Relaxed structures: amorphous Si54Zn34B12 oxide

A learned potential made each cell by melting and quenching, and DFT then relaxed it at 0 K.

A cell of the glass, with its volume free (B4O61Si21Zn13), relaxed in r2SCAN+rVV10:
99
Lattice="10.9922 0 0 0 10.9922 0 0 0 10.9922" pbc="T T T"
O 3.132 5.709 0.245
Zn 10.628 8.279 0.286
O 1.057 4.2 0.371
Si 1.56 5.725 0.538
O 4.743 1.593 0.616
B 1.901 3.123 0.597
Si 0.22 0.065 0.672
Si 4.608 6.067 0.716
Si 6.053 8.621 0.738
O 4.751 7.689 0.825
O 9.669 10.678 0.82
Si 6.102 0.768 0.853
O 5.759 10.179 0.964
Zn 8.467 6.479 1.659
O 2.101 2.676 1.881
O 1.121 0.244 2.002
O 1.312 6.318 1.997
O 7.074 8.147 1.98
O 10.793 8.476 2.14
Zn 8.676 0.298 2.215
O 6.941 1.229 2.158
O 4.847 5.471 2.19
Si 1.689 1.491 2.884
O 7.384 5.341 2.876
O 9.89 6.144 2.943
Si 0.205 7.143 2.922
Si 5.855 5.115 3.415
Si 7.018 8.621 3.567
O 7.81 10.062 3.599
O 2.956 1.043 3.815
Zn 6.294 1.948 3.789
O 0.525 2.029 3.87
O 5.566 3.597 3.931
O 9.585 0.673 4.045
O 5.466 8.856 3.968
Zn 8.622 5.916 4.387
O 0.85 7.362 4.379
O 7.874 7.719 4.533
B 10.596 1.448 4.7
O 5.581 5.947 4.796
Si 8.379 10.902 4.918
Zn 2.342 6.588 5.006
O 7.232 1.02 5.153
Si 2.95 0.367 5.308
Si 4.834 9.02 5.48
O 1.607 10.486 5.501
O 4.358 10.575 5.543
O 3.484 8.109 5.78
O 10.521 1.575 6.017
Zn 5.696 4.315 5.969
O 3.211 5.352 6.069
O 7.706 3.977 6.168
O 8.723 9.99 6.172
O 8.852 6.047 6.301
O 2.891 1.493 6.501
Zn 8.019 7.989 6.517
O 5.301 2.54 6.65
Zn 4.882 6.697 6.618
O 5.914 8.444 6.555
Zn 1.695 8.95 6.616
Zn 7.278 2.183 6.679
B 8.719 4.751 6.703
O 0.878 4.613 7.102
Zn 0.721 0.653 7.174
Si 2.461 4.846 7.415
Si 3.976 2.237 7.49
O 9.579 4.094 7.572
B 10.907 3.876 7.738
O 5.494 5.316 7.824
O 0.848 7.778 7.815
O 3.188 3.546 7.973
Zn 8.755 10.468 8.093
O 7.681 1.186 8.199
O 1.876 10.46 8.194
O 8.54 8.502 8.435
O 0.332 2.882 8.608
O 2.644 5.987 8.557
O 10.303 0.475 8.676
O 4.324 1.463 8.884
Si 1.734 7.234 9.018
O 7.613 6.091 9.1
Si 6.332 5.08 9.182
O 6.779 3.504 9.304
Si 10.469 1.838 9.524
Si 7.611 2.121 9.519
O 2.703 8.421 9.616
Si 8.029 7.563 9.654
Si 2.136 9.945 9.679
O 9.096 2.524 10.033
O 6.764 8.354 10.322
Si 3.689 1.438 10.379
O 0.871 6.724 10.377
O 7.04 1.066 10.594
O 2.67 2.667 10.559
O 5.619 5.453 10.603
O 3.053 10.949 10.552
O 0.784 9.832 10.675
O 0.361 1.479 10.853
O 9.027 7.272 10.927

A cell of the glass, with its volume free (B6O62Si20Zn13), relaxed in r2SCAN+rVV10:
101
Lattice="10.8286 0 0 0 10.8286 0 0 0 10.8286" pbc="T T T"
O 7.021 1.065 0.126
O 7.641 3.503 0.21
Si 4.087 5.003 0.167
Zn 9.28 4.526 0.408
O 9.324 8.059 0.414
Si 6.813 10.36 0.621
O 5.216 10.244 0.73
O 5.044 7.705 0.948
Si 4.161 9.008 0.877
O 2.918 4.355 1.019
O 5.455 5.365 0.953
Si 6.959 2.347 1.147
Si 1.65 1.258 1.582
O 5.464 2.635 1.688
O 8.417 5.692 1.712
O 0.675 7.036 1.792
O 3.174 1.507 1.964
Zn 2.111 5.764 2.038
Zn 8.238 7.659 2.044
O 7.724 10.187 1.999
O 0.802 2.476 2.146
O 1.081 10.677 2.148
Si 5.332 6.537 2.157
O 3.282 9.28 2.214
O 10.18 4.38 2.429
O 7.767 1.911 2.51
B 9.001 5.024 2.732
Si 4.399 2.101 2.811
O 3.793 6.523 2.786
O 6.487 7.562 2.865
B 0.197 7.676 2.914
Si 1.985 9.692 3.057
Si 8.017 0.439 3.202
Si 0.533 3.6 3.281
O 9.735 7.58 3.384
O 5.823 5.269 3.484
O 4.978 0.773 3.554
O 1.087 8.469 3.618
O 1.655 4.675 3.67
O 9.518 0.547 3.788
O 8.473 4.779 3.945
O 4.041 3.173 3.99
Zn 3.69 5.183 4.197
O 2.363 10.54 4.391
Si 7.026 5.199 4.535
O 7.145 10.736 4.463
O 10.785 2.807 4.578
Zn 5.793 7.738 4.706
Si 5.568 0.061 4.883
Si 10.017 1.461 5.041
Zn 9.132 7.514 5.232
O 4.988 9.426 5.299
O 7.312 6.584 5.357
O 6.685 3.845 5.502
O 4.296 6.623 5.546
Zn 4.788 2.947 5.741
Si 1.661 10.622 5.847
O 0.23 0.542 5.87
O 8.696 1.935 5.898
O 5.451 1.169 6.084
Zn 3.457 8.323 6.194
Si 7.883 3.214 6.483
O 10.406 6.612 6.498
O 9.344 8.983 6.51
O 1.672 9.137 6.494
O 8.87 4.45 6.557
O 2.763 0.679 6.676
O 4.175 4.088 7.221
Zn 4.792 6.073 7.347
Si 9.785 5.451 7.396
Zn 0.269 8.205 7.484
Zn 6.464 1.042 7.703
Si 8.308 9.117 7.737
O 7.405 10.379 7.849
B 2.612 1.175 7.919
O 7.158 2.825 7.893
O 7.319 7.795 7.855
O 0.125 4.542 7.98
O 3.724 7.636 8.017
B 7.492 6.522 8.266
O 6.423 5.687 8.394
O 1.381 1.146 8.497
O 3.698 1.823 8.502
Si 3.687 3.447 8.62
O 8.773 6.01 8.592
O 2.249 3.929 9.124
O 9.345 8.959 9.051
O 1.264 7.579 9.171
Si 0.679 4.109 9.412
Zn 6.704 4.057 9.417
Si 2.905 7.599 9.41
B 1 1.591 9.741
O 0.107 2.637 9.844
O 4.703 3.92 9.821
O 3.417 6.227 10.127
B 8.733 8.783 10.278
O 3.195 8.88 10.393
O 0.096 5.138 10.511
O 7.46 9.283 10.453
Zn 0.158 7.151 10.734
O 1.559 1.032 10.814

A cell of the glass, with its volume free (B4O61Si21Zn13), relaxed in r2SCAN+rVV10:
99
Lattice="10.9905 0 0 0 10.9905 0 0 0 10.9905" pbc="T T T"
Si 9.53 3.386 0.043
Zn 8.051 8.262 0.015
Si 2.898 5.314 0.114
O 4.971 8.866 0.224
Si 4.465 10.399 0.241
O 5.599 2.57 0.369
O 9.884 7.482 0.363
Si 6.641 3.788 0.52
O 8.134 3.294 0.89
O 10.755 3.384 1.017
O 1.091 0.659 1.191
O 0.639 9.121 1.495
O 6.039 4.731 1.632
O 2.663 5.018 1.697
Si 10.734 7.795 1.72
O 4.893 10.968 1.714
O 7.57 9.082 1.848
O 0.67 6.536 2.052
Zn 5.855 8.422 2.146
Si 1.315 10.384 2.207
O 2.797 9.958 2.65
O 5.021 6.842 2.758
Zn 10.58 3.419 2.905
Si 1.791 5.699 2.921
O 9.749 8.125 2.939
Si 6.005 5.599 2.966
O 9.273 10.739 3.012
Si 8.592 9.242 3.069
Si 4.206 10.546 3.15
O 7.5 6.205 3.287
O 0.971 4.532 3.748
O 0.81 10.882 3.651
O 4.987 9.293 3.797
O 8.953 4.091 3.87
Si 10.34 0.318 4.123
O 2.482 6.601 4.059
O 4.204 0.819 4.188
O 5.46 4.672 4.184
O 10.243 1.92 4.274
Si 8.459 5.531 4.435
Zn 4.102 7.549 4.357
O 7.971 9.074 4.578
Zn 8.428 2.449 4.805
Zn 5.928 0.952 5.078
O 9.622 6.383 5.09
B 6.169 4.288 5.34
Zn 0.176 5.37 5.327
O 7.725 0.573 5.357
O 6.635 2.91 5.394
O 10.038 10.528 5.519
O 7.318 5.193 5.621
Si 8.462 10.149 5.71
Zn 3.393 1.533 5.841
O 5.018 7.305 6.222
O 3.111 3.441 6.348
O 5.302 4.455 6.627
O 1.639 1.086 6.767
O 5.055 1.164 6.821
Zn 1.167 2.885 6.81
B 3.917 4.436 6.751
Zn 6.742 6.617 6.865
O 0.417 4.512 7.028
O 8.252 9.573 7.187
Zn 6.191 2.759 7.413
O 3.391 5.566 7.446
O 2.712 8.053 7.424
Si 4.031 7.144 7.496
O 1.035 9.625 7.922
Si 1.798 0.055 8.049
B 1.441 8.313 7.959
O 6.038 10.337 8.119
Zn 1.519 5.488 8.232
O 7.911 6.115 8.223
O 3.386 10.819 8.204
O 8.011 0.98 8.347
O 8.025 3.31 8.252
Si 4.877 0.488 8.413
O 0.695 7.289 8.444
Si 7.617 10.333 8.498
O 4.755 2.254 8.843
O 4.931 7.391 8.818
B 8.532 2.11 8.864
Si 8.013 4.818 9.092
O 1.218 0.789 9.398
O 8.096 9.719 9.848
O 9.423 2.198 9.883
O 6.741 4.49 10.042
O 9.4 4.773 10.033
O 5.102 0.31 10.099
Zn 10.86 6.466 10.112
O 1.528 5.415 10.206
O 3.833 4.229 10.33
Si 4.322 2.687 10.377
Si 5.119 7.391 10.459
Si 1.977 0.723 10.835
O 3.004 1.951 10.941
O 6.58 7.007 10.938
O 2.861 10.342 10.934
O 3.771 6.672 10.988

A cell of the glass, with its volume free (B4O61Si21Zn13), relaxed in r2SCAN+rVV10:
99
Lattice="10.8149 0 0 0 10.8149 0 0 0 10.8149" pbc="T T T"
Si 9.531 7.783 0.107
O 3.297 0.304 0.298
O 6.301 5.268 0.27
O 0.571 0.326 0.537
O 8.671 0.524 0.502
Zn 6.115 3.365 0.513
Si 7.28 10.595 0.886
O 1.849 4.917 1.007
O 6.048 0.763 1.1
B 5.764 6.131 1.087
Si 1.955 0.812 1.18
Si 2.787 6.235 1.22
O 1.964 2.406 1.351
O 4.394 6.108 1.516
O 6.407 7.268 1.615
O 9.107 7.667 1.661
Si 1.278 3.735 1.948
Zn 4.642 10.638 1.94
O 5.421 3.293 2.214
O 10.511 3.586 2.171
O 7.498 9.65 2.238
Si 7.657 8.001 2.286
O 2.459 0.212 2.621
O 2.331 7.005 2.58
O 8.013 2.889 2.671
O 4.754 9.143 3.072
Si 6.643 3.658 3.18
Si 9.525 2.822 3.267
Zn 4.246 7.376 3.277
O 1.87 4.191 3.426
O 10.014 1.323 3.533
O 6.992 5.187 3.486
Zn 1.126 6.364 3.944
O 7.755 7.803 3.898
O 4.496 0.87 4.109
Si 2.857 0.651 4.181
Zn 6.15 9.599 4.213
B 2.6 3.443 4.337
O 9.895 9.301 4.316
O 10.202 6.626 4.422
O 2.291 2.137 4.478
Zn 8.875 0.24 4.585
O 6.963 0.509 4.696
O 6.211 3.027 4.664
O 9.556 3.632 4.699
O 4.699 6.184 4.745
Si 9.252 7.858 4.673
Si 5.738 1.537 5.012
O 3.584 4.079 5.036
B 3.584 5.496 5.038
O 2.293 10.382 5.195
Zn 6.663 5.462 5.307
O 2.392 6.087 5.418
Zn 0.477 10.162 5.37
O 6.172 9.235 6.117
O 8.641 7.849 6.193
Si 9.238 3.805 6.264
O 9.809 10.793 6.432
O 5.202 1.556 6.55
O 7.864 4.587 6.601
Si 7.207 8.199 6.803
O 6.362 6.789 6.944
O 10.54 4.533 6.977
O 0.767 1.74 7.14
O 9.057 2.391 7.103
Zn 2.304 5.49 7.25
Zn 5.847 10.653 7.448
Si 10.07 1.171 7.477
Zn 4.647 3.111 7.585
O 2.756 3.59 7.631
O 3.762 6.773 7.799
Si 5.282 6.339 8.135
Si 1.658 2.546 8.225
O 5.513 4.746 8.23
O 7.442 8.863 8.243
Zn 3.295 8.586 8.381
Si 10.626 4.672 8.621
O 6.968 0.709 8.671
Zn 7.55 4.372 8.664
O 1.009 5.865 8.69
O 4.225 10.196 8.692
O 1.47 8.463 8.795
O 10.063 0.73 9.044
O 2.416 1.391 9.054
O 0.636 3.371 9.184
B 6.41 1.721 9.284
O 9.245 4.916 9.304
O 4.925 1.822 9.409
O 5.689 7.327 9.384
Si 3.757 0.675 9.554
Si 1.29 7.165 9.69
Si 7.029 8.218 9.66
O 7.023 2.833 9.766
O 8.248 7.266 10.092
O 9.848 9.274 10.405
Si 10.002 0.056 10.505
O 2.644 7.003 10.606
O 0.075 6.977 10.735
O 6.788 9.436 10.652

A cell of the glass, with its volume free (B4O61Si21Zn13), relaxed in r2SCAN+rVV10:
99
Lattice="11.1985 0 0 0 11.1985 0 0 0 11.1985" pbc="T T T"
O 0.943 9.116 0.217
O 2.975 10.887 0.169
O 10.083 2.841 0.343
Si 2.524 9.337 0.423
O 0.646 5.689 0.477
Zn 4.689 0.204 0.774
Zn 7.485 0.525 0.843
Si 6.351 3.078 0.945
Zn 0.165 7.465 1.033
O 4.877 2.31 1.065
O 9.708 8.393 1.069
O 6.122 4.633 1.25
Si 3.33 2.868 1.26
O 7.739 6.628 1.62
O 7.339 2.256 1.914
O 2.941 8.829 1.917
O 6.089 10.819 1.926
O 2.543 1.672 2.06
Zn 10.319 2.559 2.132
O 3.204 4.214 2.053
Zn 1.539 5.095 2.208
Si 8.676 7.851 2.155
Si 6.675 5.652 2.364
O 1.212 6.956 2.702
O 5.439 6.575 2.827
O 7.776 9.033 2.764
O 0.715 3.38 2.953
Si 2.234 8.1 3.21
Si 6.528 9.943 3.199
Si 1.67 2.129 3.383
O 9.445 7.167 3.425
O 9.425 1.656 3.562
O 7.274 4.766 3.593
Zn 7.818 2.814 3.826
O 5.318 9.05 3.756
O 0.674 0.942 3.861
O 1.407 9.222 4.039
Si 4.989 7.506 4.064
O 3.369 7.449 4.185
O 7.026 10.937 4.386
O 4.899 0.793 4.538
O 10.224 10.357 4.525
Si 10.395 0.796 4.562
O 2.702 2.292 4.621
B 6.255 0.801 4.782
O 10.748 5.285 4.869
Si 9.989 6.757 4.851
Si 0.206 9.402 5.104
O 6.862 1.884 5.325
O 5.8 6.995 5.37
Si 3.689 1.335 5.473
Zn 6.94 5.214 5.455
O 10.828 7.946 5.504
O 8.554 3.675 5.731
Si 9.741 4.704 6.044
O 8.857 6.182 5.972
O 3.025 0.012 6.119
O 10.229 1.309 6.087
O 5.318 4.712 6.548
O 0.745 10.066 6.48
Zn 8.277 1.907 6.69
O 4.231 2.221 6.682
Zn 5.074 6.558 7.045
O 10.613 4.318 7.34
Si 2.085 10.558 7.257
Si 4.849 3.453 7.471
Zn 10.751 0.61 7.88
O 2.76 9.246 7.943
O 6.169 2.897 8.222
O 1.571 0.448 8.345
O 8.624 0.98 8.291
O 3.699 3.918 8.533
O 4.595 7.394 8.598
O 8.544 3.703 8.661
Si 10.119 3.917 8.844
Si 3.902 8.808 9.006
O 4.928 10.036 9.031
O 10.109 10.215 8.981
O 7.281 10.044 9.073
O 10.805 2.485 9.305
Si 7.055 3.8 9.26
O 6.609 5.332 9.27
Si 8.659 10.906 9.283
O 1.416 4.657 9.626
B 6.097 10.526 9.58
Si 2.941 4.224 9.934
O 10.373 5.135 9.881
Zn 5.137 6.103 10.041
Zn 1.985 0.909 10.188
B 0.428 5.188 10.443
O 3.355 8.476 10.505
O 6.035 0.248 10.568
B 10.742 2.055 10.682
O 6.936 2.992 10.656
O 2.783 2.799 10.85
O 3.708 5.287 10.815
O 8.852 11.178 10.912
O 0.253 0.929 11.011
Zn 10.617 10.213 10.973

A cell of the glass, with its volume free (B6O62Si20Zn13), relaxed in r2SCAN+rVV10:
101
Lattice="11.3909 0 0 0 11.3909 0 0 0 11.3909" pbc="T T T"
Si 5.341 11.09 0.337
O 7.588 9.046 0.365
Si 10.02 4.084 0.665
O 3.936 0.351 0.773
O 1.473 1.152 0.765
Zn 7.348 6.061 0.809
O 0.753 7.37 0.887
O 9.098 2.808 1.088
Si 8.968 8.615 1.109
Si 6.037 3.322 1.204
O 4.468 3.611 1.16
O 8.844 7.063 1.506
O 6.269 11.081 1.653
O 6.879 4.565 1.86
B 6.988 0.783 2.034
O 10.588 4.753 1.979
O 6.396 2.013 2.12
Zn 11.033 6.55 2.23
O 8.313 0.61 2.279
Si 1.043 1.397 2.293
O 10.828 1.326 2.351
Si 9.325 1.871 2.385
Zn 3.248 3.631 2.487
O 9.33 9.452 2.458
O 1.605 2.809 2.883
O 1.566 0.175 3.237
Zn 7.672 4.157 3.601
O 10.964 7.835 3.742
O 9.001 2.645 3.775
Si 10.024 9.154 3.891
O 1.303 5.473 4.124
O 3.591 4.547 4.211
O 10.855 10.444 4.442
Si 0.752 0.033 4.645
Zn 0.806 3.521 4.59
O 6.146 3.666 4.59
O 8.767 5.495 4.602
B 2.493 5.343 4.88
O 8.898 8.894 5.048
O 0.278 1.53 5.083
Si 5.019 4.614 5.077
O 5.38 6.225 5.144
Zn 0.708 7.1 5.082
B 9.646 4.82 5.178
O 3.036 6.66 5.268
Zn 9.846 2.064 5.402
B 4.356 7.04 5.551
O 10.553 4.067 5.673
O 1.738 10.716 5.719
O 2.095 4.563 6.124
O 4.45 8.118 6.364
O 4.557 4.231 6.641
Si 8.427 9.049 6.574
O 0.89 7.79 6.793
O 7.233 10.173 6.768
Zn 5.409 9.681 6.859
O 9.283 1.532 7.113
O 7.898 7.615 7.116
Si 2.508 11.104 7.095
O 4.055 10.864 7.176
O 2.121 1.248 7.404
O 7.942 3.854 7.437
Si 3.106 4.554 7.406
Zn 2.691 7.654 7.377
O 9.564 9.729 7.564
Zn 8.342 0.008 7.841
Zn 11.302 9.021 7.77
Zn 6.143 4.176 7.924
Si 8.738 2.693 8.147
O 3.258 5.951 8.185
O 1.697 10.181 8.245
O 6.069 6.091 8.435
O 2.67 3.512 8.529
Si 7.28 7.144 8.541
Si 2.069 2.058 8.79
O 5.425 2.643 8.794
O 7.836 1.611 9.105
O 9.877 3.303 9.11
O 0.529 2.169 9.242
O 3.358 8.365 9.233
O 6.678 8.517 9.266
O 8.469 6.597 9.467
Zn 4.519 6.743 9.493
Si 2.135 9.328 9.608
O 0.728 8.486 9.746
B 11.009 2.999 9.809
O 2.887 1.271 9.935
Si 6.364 1.989 9.876
B 9.399 6 10.246
O 10.676 6.448 10.247
O 5.983 0.536 10.5
Si 6.332 8.527 10.889
O 2.213 10.309 10.868
Si 11.31 7.764 11.001
O 6.622 3.029 11.099
O 11.191 3.525 11.052
O 8.98 5.014 11.122
O 5.878 6.992 11.191
O 5.143 9.578 11.19
Si 2.6 0.437 11.278
O 10.115 8.829 11.353
